Relaxed structures: MoTe2 on PtTe2

In the stack, the two sheets are strained by up to about 3% to share a cell.

The stack (Mo4Pt3Te14), relaxed in r2SCAN+rVV10:
21
Lattice="6.9732 0 0 -3.4866 6.039 0 0 0 24.257" pbc="T T F"
Te -1.16 2.013 7.029
Te 2.323 4.028 7.03
Te -1.164 6.037 7.031
Pt 0 0 8.408
Pt 3.487 2.013 8.398
Pt 0 4.026 8.408
Te 4.642 0.006 9.781
Te 1.172 2.013 9.776
Te 4.646 4.02 9.783
Te 0.303 2.185 13.649
Te 3.796 2.181 13.636
Te -1.429 5.206 13.641
Te 2.058 5.198 13.644
Mo 0.311 0.17 15.463
Mo 3.799 0.17 15.461
Mo -1.437 3.192 15.462
Mo 2.053 3.188 15.462
Te 0.309 2.183 17.28
Te 3.796 2.183 17.279
Te -1.433 5.203 17.28
Te 2.054 5.202 17.279
